Relaxed crystal structures

ThCl (R-3m), relaxed in r2SCAN:
{"group": "R-3m", "cell": {"a": 3.921, "c": 29.38}, "sites": [["Th", "6c", 0, 0, 0.1186], ["Cl", "6c", 0, 0, 0.3874]]}

ThCl (P4/nmm), relaxed in r2SCAN:
{"group": "P4/nmm", "origin": 2, "cell": {"a": 3.537, "c": 9.147}, "sites": [["Th", "2c", 0.25, 0.25, 0.1574], ["Cl", "2c", 0.25, 0.25, 0.6534]]}

ThSe (P-6m2), relaxed in r2SCAN:
{"group": "P-6m2", "cell": {"a": 3.892, "c": 4.154}, "sites": [["Th", "1a", 0, 0, 0], ["Se", "1d", "1/3", "2/3", 0.5]]}

ThSe (P63/mmc), relaxed in r2SCAN:
{"group": "P6_3/mmc", "cell": {"a": 3.996, "c": 7.718}, "sites": [["Th", "2c", "1/3", "2/3", 0.25], ["Se", "2a", 0, 0, 0]]}

ThSe (P63/mmc), relaxed in r2SCAN:
{"group": "P6_3/mmc", "cell": {"a": 3.798, "c": 8.468}, "sites": [["Th", "2a", 0, 0, 0], ["Se", "2c", "1/3", "2/3", 0.25]]}

ThAs (P63/mmc), relaxed in r2SCAN:
{"group": "P6_3/mmc", "cell": {"a": 4.211, "c": 7.326}, "sites": [["Th", "2a", 0, 0, 0], ["As", "2c", "1/3", "2/3", 0.25]]}
